Relaxed structures: Sc3S4

Biaxial strain was applied to Sc3S4 in the (010) plane. Positive strain is tensile. The atoms and the rest of the lattice relaxed, so that the only stress is the imposed one.

Sc3S4 (C2/m), relaxed in PBEsol (VASP):
{"group": "C2/m", "cell": {"a": 12.05, "b": 3.633, "c": 6.305, "beta": 101.11}, "sites": [["S", "4i", 0.1239, 0.5, 0.8744], ["S", "4i", 0.1272, 0, 0.369], ["Sc", "2a", 0, 0, 0], ["Sc", "4i", 0.2473, 0, 0.7432]]}

Sc3S4 (C2/m), -0.75% biaxial strain in the (010) plane, relaxed in r2SCAN (VASP):
{"group": "C2/m", "cell": {"a": 12.133, "b": 3.698, "c": 6.36, "beta": 101.31}, "sites": [["S", "4i", 0.1242, 0.5, 0.8766], ["S", "4i", 0.1292, 0, 0.3665], ["Sc", "2a", 0, 0, 0], ["Sc", "4i", 0.246, 0, 0.7426]]}

Sc3S4 (C2/m), -0.75% biaxial strain in the (010) plane, relaxed in PBEsol (VASP):
{"group": "C2/m", "cell": {"a": 11.959, "b": 3.647, "c": 6.258, "beta": 101.11}, "sites": [["S", "4i", 0.1234, 0.5, 0.8722], ["S", "4i", 0.1264, 0, 0.3701], ["Sc", "2a", 0, 0, 0], ["Sc", "4i", 0.2481, 0, 0.7439]]}

Sc3S4 (C2/m), -1.5% biaxial strain in the (010) plane, relaxed in r2SCAN (VASP):
{"group": "C2/m", "cell": {"a": 12.042, "b": 3.711, "c": 6.312, "beta": 101.31}, "sites": [["S", "4i", 0.1237, 0.5, 0.8746], ["S", "4i", 0.1285, 0, 0.3675], ["Sc", "2a", 0, 0, 0], ["Sc", "4i", 0.2467, 0, 0.7432]]}

Sc3S4 (C2/m), -1.5% biaxial strain in the (010) plane, relaxed in PBEsol (VASP):
{"group": "C2/m", "cell": {"a": 11.869, "b": 3.66, "c": 6.211, "beta": 101.11}, "sites": [["S", "4i", 0.1229, 0.5, 0.87], ["S", "4i", 0.1257, 0, 0.3712], ["Sc", "2a", 0, 0, 0], ["Sc", "4i", 0.2489, 0, 0.7446]]}

Sc3S4 (C2/m), -2.25% biaxial strain in the (010) plane, relaxed in r2SCAN (VASP):
{"group": "C2/m", "cell": {"a": 11.95, "b": 3.725, "c": 6.264, "beta": 101.31}, "sites": [["S", "4i", 0.1232, 0.5, 0.8725], ["S", "4i", 0.1278, 0, 0.3685], ["Sc", "2a", 0, 0, 0], ["Sc", "4i", 0.2475, 0, 0.7439]]}

Sc3S4 (C2/m), -2.25% biaxial strain in the (010) plane, relaxed in PBEsol (VASP):
{"group": "C2/m", "cell": {"a": 11.778, "b": 3.675, "c": 6.163, "beta": 101.11}, "sites": [["S", "4i", 0.1224, 0.5, 0.8677], ["S", "4i", 0.125, 0, 0.3724], ["Sc", "2a", 0, 0, 0], ["Sc", "4i", 0.2498, 0, 0.7454]]}

Sc3S4 (C2/m), -2.25% biaxial strain in the (010) plane, other dimensions held, relaxed in r2SCAN (VASP):
{"group": "C2/m", "cell": {"a": 11.95, "b": 3.684, "c": 6.264, "beta": 101.31}, "sites": [["S", "4i", 0.1233, 0.5, 0.8723], ["S", "4i", 0.1269, 0, 0.3694], ["Sc", "2a", 0, 0, 0], ["Sc", "4i", 0.2478, 0, 0.7436]]}

Sc3S4 (C2/m), -2.25% biaxial strain in the (010) plane, other dimensions held, relaxed in PBEsol (VASP):
{"group": "C2/m", "cell": {"a": 11.778, "b": 3.633, "c": 6.163, "beta": 101.11}, "sites": [["S", "4i", 0.1225, 0.5, 0.8674], ["S", "4i", 0.1241, 0, 0.3733], ["Sc", "2a", 0, 0, 0], ["Sc", "4i", 0.2499, 0.5, 0.2549]]}
